Relaxed point defects in SrCaPd (Pnma)

Each is one defect in a periodic cell, named by the atoms that it adds and removes. Nearby atoms may have rearranged, and its site needn't be the most stable one. Unless it was free, the lattice is the bulk crystal's, which may come from another functional.

One interstitial H atom (Ca8HPd8Sr8), relaxed in r2SCAN with the lattice free:
25
Lattice="0 9.3833 0 8.1005 -4.6917 0.0004 -0.0005 4.6916 -9.4175" pbc="T T T"
Ca 2.904 3.491 -8.789
Ca 2.904 8.204 -8.789
Pd 5.908 3.541 -8.318
Pd 5.908 8.154 -8.318
Sr 0.197 5.847 -7.76
Sr 0.227 10.539 -7.811
Sr 4.373 1.156 -6.305
Sr 4.286 5.847 -6.348
Pd 1.917 3.471 -5.824
Pd 1.917 8.224 -5.824
H 7.053 1.156 -5.398
Ca 6.98 -1.209 -5.339
Ca 6.98 3.521 -5.339
Ca 1.139 5.847 -4.162
Ca 1.218 10.539 -4.076
Pd 6.288 1.156 -3.645
Pd 6.287 5.847 -3.573
Sr 3.864 3.537 -3.081
Sr 3.864 8.158 -3.081
Sr 7.918 -1.184 -1.608
Sr 7.918 3.495 -1.608
Pd 2.173 1.156 -1.087
Pd 2.237 5.847 -1.145
Ca 5.213 1.156 -0.68
Ca 5.255 5.847 -0.601
